Relaxed structures from a DFT study of these cases:
- an O vacancy with added S near the interface of amorphous SiO2 on amorphous InGaZnO4 (model 2)
- an O vacancy near the interface of amorphous SiO2 on amorphous InGaZnO4 (model 2)

They can include metastable forms and reference structures, such as a clean host or a free molecule. Learned potentials proposed many of the starting structures, and made any amorphous part.

A periodic cell (Ga20In20O149SSi35Zn20), relaxed in r2SCAN:
245
Lattice="11 0 0 0 11 0 0 0 26.7144" pbc="T T T"
O 6.902 1.274 0.05
In 8.302 5.595 0.093
O 1.515 6.793 0.068
O 3.479 9.1 0.07
Zn 8.873 1.077 0.216
O 7.156 3.797 0.506
Zn 10.543 3.328 0.583
O 6.703 6.846 0.697
Zn 5.767 0.064 0.909
O 6.656 9.379 0.979
Ga 2.487 10.524 1.107
O 9.623 10.54 1.062
S 9.775 7.549 1.166
Zn 2.824 7.643 1.293
Zn 0.403 6.05 1.563
Zn 2.25 2.615 1.672
O 4.158 0.023 1.818
O 9.383 2.299 1.751
O 4.039 6.259 1.765
O 1.469 9.133 1.798
O 0.828 4.1 1.903
O 1.541 0.887 2.066
O 8.928 5.153 2.12
In 8.327 9.314 2.396
Zn 10.467 0.764 2.488
In 5.822 6.666 2.619
In 7.847 3.417 2.67
O 3.393 3.355 2.954
O 1.516 6.743 3.015
O 6.532 2.015 3.417
In 2.996 5.327 3.376
O 7.48 7.658 3.509
Ga 4.542 10.247 3.496
Ga 1.541 8.521 3.637
O 8.893 10.89 3.608
O 6.779 5.092 3.725
O 3.474 8.771 3.739
Ga 8.639 6 3.804
O 6.357 10.197 3.768
In 0.132 3.688 3.859
Zn 4.73 2.432 3.99
Zn 1.889 0.779 4.171
O 0.191 1.686 4.226
O 3.816 0.646 4.47
Ga 7.293 0.709 4.523
O 9.219 4.084 4.469
O 4.509 6.358 4.49
O 0.873 10.011 4.587
O 9.943 6.864 4.706
O 1.58 4.661 5.13
Zn 10.076 0.16 5.179
Zn 6.875 8.665 5.189
Ga 5.775 5.182 5.373
O 4.532 3.725 5.523
Ga 3.693 7.797 5.498
O 1.76 7.804 5.571
O 8.617 1.394 5.695
O 5.015 9.081 5.989
Ga 2.784 3.635 6.19
In 0.211 6.368 6.218
O 6.635 6.767 6.22
O 8.266 9.617 6.16
O 6.154 0.994 6.252
O 2.434 1.811 6.367
In 4.241 0.158 6.525
In 9.062 3.283 6.471
O 7.039 4.242 6.465
Ga 1.073 9.493 6.453
O 10.998 0.005 6.92
O 3.933 6.749 7.067
Zn 7.867 0.403 7.33
Zn 6.197 2.693 7.33
O 9.541 5.292 7.28
O 2.667 9.913 7.272
Ga 0.922 1.49 7.449
O 10.939 3.038 7.439
Ga 7.733 5.816 7.387
Zn 5.539 7.787 7.531
O 10.866 8.361 7.498
Ga 9.04 8.855 7.61
O 2.841 4.147 7.94
O 8.063 2.283 8.175
O 1.065 6.114 8.231
Ga 2.967 5.989 8.398
O 8.204 7.431 8.419
O 4.423 0.64 8.609
Zn 0.011 4.507 8.73
O 8.379 10.148 8.828
Zn 3.345 2.518 8.895
O 5.411 3.074 9.04
O 1.676 1.431 9.13
O 7.189 5.26 9.128
O 5.408 8.763 9.099
In 3.531 9.742 9.182
Ga 0.66 7.847 9.265
O 2.572 7.778 9.581
O 4.171 5.782 9.837
Ga 8.604 2.718 9.859
Ga 8.729 6.183 9.854
Ga 5.646 4.659 9.957
O 0.507 9.6 10.075
Zn 9.839 10.591 10.058
O 9.964 1.525 10.212
O 9.493 4.394 10.211
O 10.343 7.079 10.282
In 7.049 8.955 10.318
In 5.267 1.341 10.461
Ga 0.699 2.009 10.55
O 1.05 3.833 10.844
O 3.691 2.656 10.874
O 7.35 2.168 11.13
Ga 3.708 7.111 11.15
O 3.51 10.618 11.079
O 7.895 7.136 11.216
O 6.111 10.633 11.342
O 8.744 9.751 11.558
Ga 2.746 3.941 11.676
O 5.882 4.754 11.794
In 1.588 10.138 11.769
Zn 10.591 4.698 11.94
O 5.315 7.878 11.891
O 0.928 1.121 12.129
O 2.983 5.713 12.252
In 9.672 7.961 12.281
O 2.725 8.294 12.305
In 7.659 0.417 12.456
Zn 6.919 3.403 12.691
In 6.697 6.429 12.795
In 4.424 9.664 12.771
O 10.791 6.316 12.893
Zn 1.478 7.071 13.19
O 0.323 9.079 13.332
O 2.607 3.444 13.449
O 6.21 1.835 13.503
O 8.088 4.75 13.533
O 10.351 3.474 13.614
O 2.462 10.512 13.826
O 9.018 0.756 13.867
In 0.968 2.124 13.912
O 8.173 7.597 13.861
O 5.625 10.475 14.223
In 3.49 5.108 14.268
O 5.301 6.246 14.442
Si 1.16 9.874 14.512
Si 9.184 4.112 14.574
Si 5.636 0.995 14.774
O 0.192 0.09 15.029
O 2.192 6.526 15.094
Si 9.549 0.011 15.163
O 4.178 1.554 15.223
O 8.307 3.05 15.439
Si 8.187 8.134 15.383
O 8.976 9.528 15.352
O 9.869 5.036 15.738
Si 5.321 7.26 15.742
O 4.048 8.26 15.652
O 1.662 2.497 15.755
O 6.628 8.163 15.849
O 1.459 8.938 15.789
O 6.615 1.166 16.071
Si 3.196 2.436 16.131
Si 2.541 7.782 16.075
O 3.912 4.006 16.154
O 9.212 0.817 16.515
Si 8.002 1.882 16.506
O 8.917 7.271 16.521
O 5.109 6.243 16.988
Si 9.428 5.852 17.067
Si 4.668 4.76 17.437
O 3.218 1.964 17.664
O 2.561 7.503 17.652
O 5.937 3.911 17.877
O 8.254 5.101 17.891
O 7.998 2.455 18.014
O 10.608 6.147 18.134
O 0.783 0.766 18.331
Si 7.426 3.868 18.516
Si 2.035 1.767 18.741
O 3.638 4.826 18.653
O 9.894 9.741 19.142
O 1.392 3.174 19.214
Si 2.584 7.9 19.219
Si 10.856 0.037 19.461
O 2.997 9.437 19.477
Si 10.867 6.524 19.695
O 1.136 7.512 19.8
O 2.885 1.077 19.938
O 3.647 7.019 20.041
O 7.411 3.919 20.125
O 9.896 1.121 20.213
Si 3.79 5.424 20.159
O 9.676 7.404 20.374
O 0.115 5.122 20.489
Si 9.274 8.97 20.479
Si 2.53 10.61 20.504
Si 1.244 3.959 20.623
O 0.931 10.514 20.569
O 5.243 5.201 20.75
O 7.669 9.019 20.777
O 2.638 4.698 21.022
Si 6.512 4.445 21.368
Si 9.316 0.581 21.638
O 7.69 0.519 21.665
O 0.951 2.818 21.731
O 9.757 9.976 21.713
Si 7.163 9.992 22.006
O 3.12 10.526 21.978
O 5.57 9.794 22.068
O 5.927 3.193 22.206
O 7.33 5.484 22.263
O 9.929 1.509 22.808
Si 4.413 10.534 22.916
Si 0.367 2.208 23.097
O 5.03 0.971 23.309
O 9.614 5.051 23.413
O 8.774 7.46 23.356
Si 5.367 2.521 23.54
Si 8.246 5.931 23.52
O 7.715 9.766 23.518
O 1.256 1.131 23.949
O 3.949 3.147 24.082
O 0.382 3.404 24.169
Si 8.756 8.786 24.292
O 3.924 9.826 24.271
O 0.952 5.91 24.384
Si 10.748 4.833 24.513
O 6.477 2.777 24.705
O 10.178 9.392 24.706
O 3.153 7.312 24.805
O 7.527 5.686 24.914
Si 3.968 8.618 25.328
Si 2.149 6.206 25.432
O 5.52 8.221 25.463
Si 1.098 1.213 25.572
Si 3.466 3.323 25.61
O 8.051 8.418 25.715
O 2.922 4.812 25.805
O 10.665 1.709 26.127
O 10.188 4.777 26.052
O 2.278 2.287 26.157
O 1.463 10.762 26.214
Si 6.328 2.757 26.323
Si 6.697 8.211 26.54
O 4.708 2.912 26.598
In 10.901 9.294 26.636

A periodic cell (Ga20In20O149SSi35Zn20), relaxed in r2SCAN:
245
Lattice="11 0 0 0 11 0 0 0 26.7144" pbc="T T T"
In 8.293 5.556 0.072
O 1.535 6.835 0.061
O 3.501 9.118 0.081
Zn 8.895 1.032 0.16
O 7.138 3.759 0.461
Zn 10.528 3.341 0.591
O 6.732 6.842 0.7
Zn 5.787 0.048 0.898
O 6.686 9.364 1.018
O 9.658 10.527 1.061
Ga 2.508 10.564 1.103
S 9.785 7.522 1.184
Zn 2.864 7.652 1.298
Zn 0.45 6.087 1.584
O 9.353 2.261 1.681
Zn 2.192 2.67 1.716
O 4.185 0.037 1.82
O 4.096 6.272 1.759
O 1.478 9.178 1.785
O 0.794 4.143 1.932
O 1.552 0.914 2.072
O 8.877 5.071 2.071
In 8.382 9.305 2.403
Zn 10.485 0.821 2.468
In 7.801 3.329 2.612
In 5.865 6.678 2.627
O 3.428 3.38 2.926
O 1.636 6.816 2.959
O 6.508 1.932 3.396
In 3.039 5.342 3.371
Ga 4.565 10.275 3.496
O 7.587 7.596 3.558
Ga 1.592 8.585 3.614
O 8.918 10.898 3.608
O 6.737 5.057 3.708
Ga 8.603 5.872 3.757
O 3.502 8.802 3.753
O 6.375 10.142 3.798
In 0.036 3.911 3.917
Zn 4.733 2.433 3.974
Zn 1.889 0.882 4.183
O 0.205 1.832 4.198
O 9.033 3.893 4.416
O 10.274 6.235 4.425
O 3.821 0.659 4.475
Ga 7.31 0.671 4.53
O 4.531 6.382 4.502
O 0.893 10.061 4.579
Zn 10.149 0.272 5.135
O 1.644 4.696 5.15
Zn 6.858 8.636 5.206
Ga 5.776 5.173 5.375
O 4.545 3.713 5.518
Ga 3.692 7.807 5.501
O 1.749 7.834 5.551
O 8.613 1.335 5.731
O 5.011 9.075 6.022
Ga 2.804 3.635 6.191
In 0.284 6.35 6.217
O 6.635 6.755 6.237
O 8.273 9.546 6.159
O 6.155 0.974 6.267
O 2.429 1.813 6.364
Ga 1.068 9.518 6.443
In 4.237 0.153 6.527
In 9.026 3.259 6.456
O 7.018 4.236 6.496
O 10.998 0.023 6.913
O 3.91 6.752 7.07
O 9.538 5.311 7.214
Zn 7.867 0.372 7.337
Zn 6.188 2.669 7.342
O 2.661 9.913 7.277
Ga 0.917 1.508 7.45
O 10.918 3.047 7.418
Ga 7.725 5.799 7.409
Zn 5.527 7.773 7.544
O 10.865 8.344 7.47
Ga 9.038 8.836 7.628
O 2.854 4.139 7.946
O 8.06 2.274 8.181
O 1.066 6.103 8.241
Ga 2.972 5.977 8.411
O 8.205 7.413 8.442
O 4.417 0.636 8.614
Zn 10.976 4.512 8.705
O 8.381 10.136 8.833
Zn 3.346 2.514 8.907
O 1.666 1.448 9.131
O 5.413 3.064 9.055
O 5.406 8.748 9.115
O 7.202 5.239 9.153
In 3.531 9.733 9.182
Ga 0.665 7.845 9.263
O 2.573 7.767 9.583
O 4.187 5.782 9.841
Ga 8.602 2.717 9.86
Ga 8.733 6.182 9.875
Ga 5.65 4.646 9.974
O 0.516 9.604 10.056
Zn 9.842 10.591 10.061
O 9.963 1.524 10.218
O 9.509 4.393 10.2
O 10.347 7.089 10.286
In 7.045 8.947 10.334
In 5.265 1.331 10.468
Ga 0.696 2.012 10.56
O 3.693 2.648 10.886
O 1.056 3.828 10.869
O 7.355 2.17 11.137
O 3.514 10.611 11.079
Ga 3.718 7.107 11.155
O 7.899 7.133 11.233
O 6.116 10.63 11.35
O 8.748 9.749 11.56
Ga 2.751 3.932 11.69
O 5.88 4.749 11.811
In 1.589 10.134 11.764
Zn 10.603 4.695 11.947
O 5.321 7.875 11.903
O 0.93 1.115 12.133
O 2.992 5.707 12.257
In 9.676 7.963 12.293
O 2.726 8.289 12.303
In 7.666 0.418 12.458
Zn 6.923 3.398 12.703
In 6.703 6.423 12.809
In 4.423 9.661 12.779
O 10.794 6.315 12.896
Zn 1.486 7.058 13.185
O 0.326 9.084 13.325
O 6.215 1.829 13.509
O 2.619 3.437 13.462
O 8.098 4.748 13.534
O 10.36 3.472 13.621
O 2.47 10.507 13.824
O 9.027 0.754 13.867
In 0.976 2.12 13.919
O 8.178 7.597 13.87
O 5.626 10.47 14.23
In 3.504 5.102 14.274
O 5.311 6.242 14.451
Si 1.166 9.871 14.508
Si 9.191 4.111 14.579
Si 5.642 0.989 14.781
O 0.201 0.087 15.03
O 2.198 6.519 15.085
Si 9.558 0.011 15.165
O 4.186 1.551 15.233
O 8.311 3.049 15.439
Si 8.192 8.136 15.392
O 8.983 9.529 15.356
O 9.873 5.038 15.742
Si 5.328 7.259 15.749
O 4.052 8.254 15.651
O 1.669 2.489 15.763
O 1.461 8.928 15.781
O 6.632 8.166 15.857
O 6.626 1.159 16.075
Si 3.202 2.432 16.141
Si 2.543 7.774 16.068
O 3.916 4.004 16.16
O 9.224 0.82 16.515
Si 8.01 1.88 16.508
O 8.922 7.273 16.528
O 5.119 6.242 16.994
Si 9.43 5.852 17.072
Si 4.674 4.758 17.442
O 2.56 7.486 17.642
O 3.228 1.961 17.674
O 5.94 3.903 17.878
O 8.251 5.101 17.887
O 8.006 2.453 18.015
O 10.607 6.142 18.143
O 0.79 0.773 18.338
Si 7.43 3.865 18.516
O 3.644 4.833 18.657
Si 2.046 1.769 18.753
O 9.894 9.746 19.15
O 1.412 3.182 19.218
Si 2.583 7.904 19.204
O 2.994 9.446 19.437
Si 10.861 0.04 19.465
Si 10.873 6.529 19.7
O 1.135 7.526 19.788
O 2.891 1.073 19.952
O 3.643 7.034 20.038
O 7.418 3.919 20.123
O 9.906 1.127 20.218
Si 3.803 5.441 20.159
O 9.685 7.408 20.385
O 0.139 5.131 20.496
Si 9.284 8.976 20.493
Si 2.536 10.597 20.493
Si 1.268 3.967 20.628
O 0.938 10.506 20.566
O 5.271 5.245 20.726
O 7.683 9.023 20.804
O 2.664 4.704 21.029
Si 6.52 4.465 21.358
Si 9.329 0.591 21.646
O 7.703 0.527 21.68
O 0.971 2.82 21.727
O 9.772 9.986 21.722
Si 7.187 9.999 22.034
O 3.131 10.461 21.96
O 5.597 9.791 22.105
O 5.896 3.226 22.183
O 7.355 5.491 22.251
O 9.944 1.524 22.81
Si 4.413 10.53 22.911
Si 0.386 2.217 23.096
O 4.977 0.999 23.25
O 9.64 5.074 23.41
O 8.783 7.475 23.359
Si 5.335 2.538 23.509
Si 8.264 5.941 23.511
O 7.756 9.789 23.543
O 1.272 1.138 23.943
O 3.932 3.176 24.074
O 0.404 3.42 24.159
Si 8.788 8.791 24.31
O 3.941 9.847 24.285
O 0.983 5.92 24.388
Si 10.773 4.847 24.511
O 6.464 2.757 24.661
O 10.219 9.373 24.73
O 3.191 7.322 24.812
O 7.53 5.689 24.896
Si 3.993 8.636 25.339
Si 2.177 6.223 25.438
O 5.548 8.252 25.481
Si 1.106 1.223 25.567
Si 3.461 3.33 25.61
O 8.079 8.426 25.733
O 2.943 4.829 25.833
O 10.203 4.785 26.044
O 10.666 1.717 26.105
O 2.262 2.314 26.153
O 1.484 10.78 26.214
Si 6.322 2.716 26.277
O 4.707 2.87 26.57
Si 6.727 8.214 26.556
O 6.909 1.233 26.706
In 10.949 9.27 26.662

A periodic cell (Ga20In20O149SSi35Zn20, charge +1, net moment 1 μB), relaxed in r2SCAN:
245
Lattice="11 0 0 0 11 0 0 0 26.7144" pbc="T T T"
In 8.308 5.469 0.004
O 3.416 9.111 0.039
O 6.866 1.238 0.097
O 1.499 6.572 0.143
Zn 8.856 1.107 0.242
S 10.253 7.271 0.434
O 7.126 3.762 0.55
Zn 5.612 0.003 0.73
Zn 10.651 3.335 0.668
O 6.938 6.861 0.783
O 6.488 9.32 0.986
Ga 2.415 10.518 1.103
O 9.469 10.451 1.091
Zn 2.686 7.622 1.258
O 4.076 6.353 1.709
O 4.096 0.054 1.79
O 9.396 2.291 1.756
Zn 2.221 2.598 1.801
O 1.435 9.155 1.849
O 1.472 0.891 2.066
O 0.823 4.111 2.072
O 9.019 5.242 2.082
Zn 10.967 6.128 2.29
In 8.083 9.508 2.445
Zn 10.468 0.776 2.548
In 5.835 6.732 2.602
In 7.885 3.426 2.665
O 3.486 3.393 2.908
O 1.608 6.829 3.003
In 3.013 5.346 3.269
O 6.564 2.077 3.487
O 7.571 7.714 3.484
Ga 4.55 10.311 3.455
O 8.896 10.98 3.632
O 6.804 5.145 3.694
Ga 1.62 8.601 3.663
Ga 8.581 5.978 3.81
O 3.529 8.825 3.782
O 6.375 10.246 3.763
Zn 4.752 2.466 4.012
In 0.127 3.66 4.006
Zn 1.903 0.819 4.338
O 0.184 1.661 4.301
O 10.226 6.589 4.326
O 9.148 4.03 4.441
O 4.527 6.368 4.449
O 3.855 0.679 4.489
Ga 7.315 0.788 4.593
O 0.897 10.037 4.646
O 1.609 4.696 5.15
Zn 10.054 0.094 5.25
Zn 6.911 8.696 5.231
Ga 5.77 5.21 5.369
O 4.549 3.74 5.548
Ga 3.738 7.801 5.495
O 1.802 7.82 5.583
O 8.659 1.403 5.777
O 5.072 9.083 6.008
O 8.405 9.584 6.091
Ga 2.803 3.665 6.208
In 0.273 6.372 6.174
O 6.677 6.804 6.17
O 6.199 1.001 6.28
O 2.399 1.839 6.321
In 4.303 0.135 6.541
In 9.059 3.325 6.501
O 7.031 4.279 6.461
Ga 1.108 9.509 6.498
O 0.022 0.009 6.98
O 3.994 6.716 7.041
O 9.552 5.386 7.091
Zn 6.197 2.734 7.341
O 2.722 9.91 7.276
Zn 7.917 0.471 7.408
Ga 7.755 5.859 7.366
Ga 0.914 1.528 7.454
O 10.948 3.094 7.452
Zn 5.568 7.785 7.546
O 10.89 8.348 7.473
Ga 9.074 8.877 7.623
O 2.839 4.159 7.963
O 8.065 2.35 8.2
O 1.093 6.125 8.223
Ga 3.002 6.019 8.4
O 8.221 7.452 8.411
O 4.45 0.661 8.611
Zn 0.185 4.478 8.821
O 8.398 10.172 8.811
Zn 3.373 2.532 8.913
O 5.418 3.101 9.05
O 1.703 1.458 9.115
O 7.231 5.272 9.101
O 5.434 8.786 9.092
In 3.555 9.761 9.205
Ga 0.686 7.851 9.264
O 2.6 7.782 9.564
O 4.218 5.814 9.825
Ga 8.639 2.744 9.884
Ga 8.755 6.197 9.855
Ga 5.688 4.688 9.952
O 0.535 9.612 10.058
Zn 9.855 10.595 10.072
O 9.998 1.534 10.181
O 9.536 4.417 10.191
O 10.358 7.103 10.272
In 7.041 8.948 10.358
In 5.298 1.367 10.476
Ga 0.731 1.996 10.555
O 1.073 3.843 10.801
O 3.699 2.649 10.891
O 7.381 2.175 11.136
O 3.516 10.626 11.093
Ga 3.736 7.112 11.162
O 7.91 7.13 11.219
O 6.122 10.647 11.339
O 8.753 9.75 11.55
Ga 2.764 3.947 11.682
O 5.916 4.763 11.782
In 1.595 10.129 11.78
Zn 10.608 4.695 11.947
O 5.344 7.898 11.887
O 0.941 1.118 12.133
O 3.019 5.711 12.255
In 9.684 7.961 12.292
O 2.742 8.288 12.302
In 7.659 0.411 12.479
Zn 6.934 3.408 12.698
In 6.71 6.431 12.811
In 4.426 9.67 12.791
O 10.819 6.319 12.878
Zn 1.498 7.077 13.216
O 0.34 9.07 13.339
O 2.573 3.458 13.447
O 6.216 1.842 13.497
O 8.102 4.759 13.525
O 10.355 3.471 13.598
O 2.476 10.497 13.832
O 9.046 0.757 13.857
In 0.961 2.116 13.926
O 8.183 7.606 13.859
O 5.666 10.478 14.211
In 3.48 5.098 14.296
O 5.293 6.247 14.439
Si 1.173 9.867 14.527
Si 9.192 4.112 14.567
Si 5.651 0.998 14.773
O 0.202 0.085 15.029
O 2.199 6.529 15.121
Si 9.558 0.014 15.165
O 4.181 1.534 15.203
O 8.968 9.538 15.349
O 8.313 3.049 15.423
Si 8.194 8.135 15.387
O 9.881 5.034 15.723
O 4.053 8.259 15.678
O 1.674 2.479 15.761
Si 5.32 7.248 15.752
O 1.465 8.935 15.805
O 6.636 8.14 15.855
O 6.624 1.177 16.07
Si 3.207 2.401 16.137
Si 2.547 7.784 16.113
O 3.924 3.971 16.156
O 9.222 0.826 16.511
Si 8.012 1.892 16.506
O 8.946 7.276 16.51
O 5.093 6.222 16.985
Si 9.44 5.849 17.053
Si 4.664 4.737 17.444
O 3.237 1.891 17.657
O 2.56 7.523 17.693
O 5.939 3.908 17.898
O 8.251 5.112 17.869
O 8.013 2.47 18.009
O 10.627 6.121 18.115
O 0.81 0.671 18.312
Si 7.437 3.881 18.517
O 3.612 4.79 18.64
Si 2.046 1.691 18.727
O 9.925 9.65 19.099
O 1.381 3.103 19.16
Si 2.572 7.856 19.279
Si 10.855 10.967 19.432
O 2.975 9.381 19.603
Si 10.85 6.461 19.689
O 1.123 7.437 19.842
O 2.879 1.024 19.949
O 9.848 1.041 20.132
O 7.437 3.943 20.126
O 3.637 6.949 20.072
Si 3.753 5.35 20.163
O 9.639 7.331 20.35
Si 9.234 8.899 20.409
O 0.069 5.035 20.453
Si 1.206 3.876 20.572
O 7.612 8.966 20.63
O 0.89 10.505 20.608
Si 2.492 10.589 20.577
O 5.19 5.077 20.767
O 2.585 4.623 21.001
Si 6.515 4.421 21.371
O 7.628 0.467 21.552
Si 9.252 0.515 21.553
O 0.909 2.708 21.653
O 9.665 9.904 21.661
O 5.45 9.826 21.829
Si 7.053 9.947 21.825
O 3.034 10.572 22.082
O 6.03 3.14 22.234
O 7.268 5.534 22.245
O 9.86 1.439 22.729
Si 4.422 10.5 22.881
Si 0.305 2.116 23.015
O 5.106 0.897 23.33
O 9.524 5.016 23.404
O 8.777 7.463 23.392
O 7.473 9.656 23.371
Si 5.426 2.457 23.543
Si 8.193 5.947 23.504
O 1.176 1.063 23.915
O 3.989 3.066 24.052
O 0.325 3.329 24.066
Si 8.601 8.852 24.207
O 4.096 9.7 24.239
O 0.847 5.826 24.425
Si 10.663 4.721 24.479
O 9.936 9.66 24.57
O 6.503 2.739 24.742
O 2.992 7.319 24.797
O 7.443 5.729 24.893
Si 3.927 8.535 25.333
Si 2.079 6.13 25.421
Si 1.065 1.231 25.529
Si 3.467 3.282 25.56
O 5.405 7.943 25.596
O 2.964 4.788 25.701
O 7.952 8.544 25.688
O 10.07 4.518 25.985
O 2.248 2.283 26.087
O 10.645 1.673 26.164
O 1.424 10.769 26.184
Si 6.301 2.719 26.35
In 10.736 9.512 26.439
Si 6.665 8.145 26.548
O 4.681 2.872 26.59

A periodic cell (Ga20In20O149SSi35Zn20, charge +2), relaxed in r2SCAN:
245
Lattice="11 0 0 0 11 0 0 0 26.7144" pbc="T T T"
O 3.55 9.074 0.146
Zn 8.924 0.938 0.218
O 6.911 1.299 0.166
Zn 10.488 3.346 0.47
O 7.173 3.83 0.541
O 6.671 6.854 0.648
Zn 5.758 0.04 0.934
O 6.793 9.423 0.915
O 9.692 10.377 1.069
Ga 2.494 10.543 1.153
Zn 2.933 7.623 1.335
Zn 0.646 6.033 1.46
O 9.322 2.315 1.645
Zn 2.126 2.63 1.671
O 4.094 6.161 1.717
S 9.787 7.375 1.687
O 4.161 0.032 1.848
O 0.704 4.13 1.848
O 1.392 9.131 1.755
O 8.946 5.892 1.862
O 1.514 0.872 2.11
Zn 10.488 0.846 2.489
In 8.286 9.367 2.494
In 7.746 3.253 2.639
In 5.84 6.674 2.589
O 3.306 3.317 2.937
O 1.699 6.781 2.912
O 6.43 1.918 3.419
In 3.079 5.292 3.406
Ga 4.553 10.242 3.522
O 8.889 0.009 3.567
O 6.788 5.043 3.583
O 7.508 7.611 3.587
Ga 1.549 8.54 3.623
O 3.478 8.761 3.652
O 6.387 10.148 3.74
In 0.087 3.937 3.904
Ga 8.565 5.923 3.866
Zn 4.641 2.391 3.965
O 0.173 1.869 4.193
O 9.03 3.977 4.191
Zn 1.861 0.902 4.256
O 10.271 6.251 4.432
O 4.577 6.392 4.44
O 3.809 0.615 4.497
Ga 7.259 0.693 4.577
O 0.864 10.048 4.553
Zn 10.107 0.255 5.135
O 1.644 4.726 5.134
Zn 6.844 8.645 5.242
Ga 5.77 5.158 5.337
O 4.484 3.763 5.422
O 1.745 7.818 5.499
Ga 3.678 7.79 5.461
O 8.614 1.405 5.701
O 4.992 9.068 5.94
O 8.321 9.563 6.083
Ga 2.778 3.645 6.191
O 6.62 6.729 6.188
O 6.173 0.946 6.257
O 2.388 1.824 6.292
In 0.257 6.35 6.252
In 9.058 3.291 6.44
O 7.017 4.202 6.4
Ga 1.056 9.52 6.429
In 4.246 0.132 6.544
O 10.991 0.035 6.878
O 3.902 6.712 7
O 9.493 5.306 7.074
O 2.662 9.883 7.244
Zn 7.924 0.412 7.36
Ga 0.901 1.521 7.429
Zn 6.229 2.66 7.351
O 10.948 3.092 7.398
Ga 7.712 5.79 7.371
O 10.864 8.336 7.427
Zn 5.497 7.734 7.521
Ga 9.029 8.835 7.595
O 2.841 4.143 7.938
O 8.08 2.299 8.157
O 1.05 6.083 8.233
Ga 2.968 5.999 8.394
O 8.206 7.392 8.376
O 4.402 0.637 8.594
Zn 0.141 4.425 8.839
O 8.38 10.128 8.788
Zn 3.351 2.511 8.893
O 5.403 3.058 9.023
O 5.405 8.778 9.036
O 1.673 1.443 9.088
O 7.204 5.212 9.091
In 3.51 9.73 9.178
Ga 0.654 7.846 9.255
O 2.566 7.749 9.53
O 4.22 5.808 9.784
Ga 8.729 6.163 9.84
Ga 8.6 2.703 9.864
Ga 5.655 4.64 9.944
O 0.51 9.608 10.014
O 9.968 1.501 10.145
Zn 9.806 10.562 10.074
O 9.501 4.381 10.178
O 10.322 7.095 10.246
In 6.99 8.909 10.345
In 5.255 1.332 10.472
Ga 0.695 1.962 10.534
O 1.031 3.812 10.775
O 3.679 2.644 10.857
O 7.344 2.138 11.117
Ga 3.719 7.079 11.139
O 3.483 10.603 11.061
O 7.875 7.095 11.192
O 6.078 10.612 11.312
O 8.702 9.716 11.533
Ga 2.717 3.911 11.663
In 1.563 10.108 11.748
O 5.888 4.726 11.767
Zn 10.561 4.651 11.949
O 5.322 7.874 11.852
O 0.913 1.095 12.111
O 2.991 5.676 12.214
In 9.646 7.934 12.277
O 2.712 8.257 12.258
In 7.592 0.367 12.482
Zn 6.917 3.376 12.691
O 10.784 6.291 12.845
In 6.688 6.393 12.791
In 4.382 9.635 12.771
Zn 1.468 7.039 13.165
O 0.31 9.051 13.287
O 2.541 3.423 13.423
O 6.148 1.828 13.477
O 8.082 4.729 13.517
O 10.333 3.453 13.602
O 9.005 0.712 13.829
O 8.159 7.561 13.838
O 2.452 10.464 13.795
In 0.928 2.085 13.914
O 5.625 10.463 14.171
In 3.457 5.064 14.26
O 5.265 6.218 14.4
Si 1.142 9.838 14.482
Si 9.166 4.088 14.573
Si 5.6 0.976 14.757
O 0.178 0.061 14.982
O 2.164 6.498 15.056
Si 9.534 10.967 15.13
O 4.142 1.507 15.237
O 8.976 9.479 15.316
O 8.287 3.006 15.401
Si 8.161 8.098 15.365
O 4.017 8.234 15.601
O 1.63 2.451 15.748
O 9.84 5.005 15.747
Si 5.29 7.234 15.703
O 6.593 8.144 15.797
O 1.423 8.9 15.755
O 6.601 1.123 16.032
Si 2.514 7.753 16.041
Si 3.157 2.396 16.143
O 3.863 3.971 16.135
O 9.2 0.773 16.477
Si 7.989 1.833 16.468
O 8.857 7.228 16.514
O 5.078 6.213 16.944
Si 9.386 5.822 17.078
Si 4.642 4.73 17.405
O 2.541 7.482 17.617
O 3.173 1.953 17.684
O 5.911 3.862 17.8
O 8.224 5.05 17.9
O 7.982 2.396 17.974
O 10.548 6.151 18.156
O 0.745 0.778 18.407
Si 7.386 3.798 18.468
O 3.631 4.809 18.637
Si 2.016 1.766 18.79
Si 2.567 7.905 19.177
O 1.383 3.173 19.273
O 9.851 9.776 19.258
O 2.972 9.447 19.426
Si 10.847 0.049 19.557
Si 10.847 6.543 19.704
O 1.122 7.524 19.769
O 2.879 1.073 19.981
O 3.643 7.034 19.996
O 7.32 3.774 20.074
Si 3.784 5.442 20.127
O 9.914 1.131 20.355
O 9.684 7.42 20.437
O 0.11 5.15 20.513
Si 2.545 10.585 20.505
Si 9.285 8.981 20.598
O 0.947 10.498 20.63
Si 1.246 3.999 20.654
O 5.241 5.216 20.715
O 2.645 4.739 21.025
O 7.694 9.026 20.98
Si 6.507 4.439 21.295
Si 9.373 0.581 21.786
O 0.964 2.907 21.82
O 9.806 9.971 21.844
O 7.75 0.52 21.914
O 7.46 5.515 22.007
O 3.195 10.428 21.953
Si 7.241 9.987 22.231
O 5.944 3.308 22.302
O 5.656 9.811 22.36
O 10.006 1.513 22.947
Si 4.397 10.587 22.986
Si 0.425 2.26 23.175
O 4.89 1.091 23.296
Si 8.27 5.881 23.335
O 8.863 7.395 23.326
O 9.635 4.988 23.371
Si 5.331 2.603 23.587
O 7.852 9.71 23.734
O 1.36 1.197 24.001
O 3.962 3.299 24.183
O 0.412 3.437 24.294
O 0.956 5.969 24.36
Si 8.883 8.633 24.359
O 3.865 9.943 24.374
Si 10.758 4.882 24.494
O 7.378 5.582 24.63
O 6.455 2.727 24.774
O 3.242 7.349 24.824
O 10.326 9.141 24.83
Si 2.151 6.305 25.398
O 5.609 8.381 25.425
Si 4.018 8.687 25.358
Si 1.168 1.226 25.614
Si 3.459 3.429 25.704
O 8.19 8.09 25.768
O 2.831 4.901 25.92
O 10.115 4.91 26.03
O 10.703 1.665 26.163
O 2.292 2.348 26.239
O 1.548 10.775 26.238
Si 6.311 2.749 26.381
In 8.106 5.571 26.497
Si 6.762 8.232 26.514
O 4.715 3.014 26.684
O 1.452 7.027 26.685
In 0.079 9.168 26.704
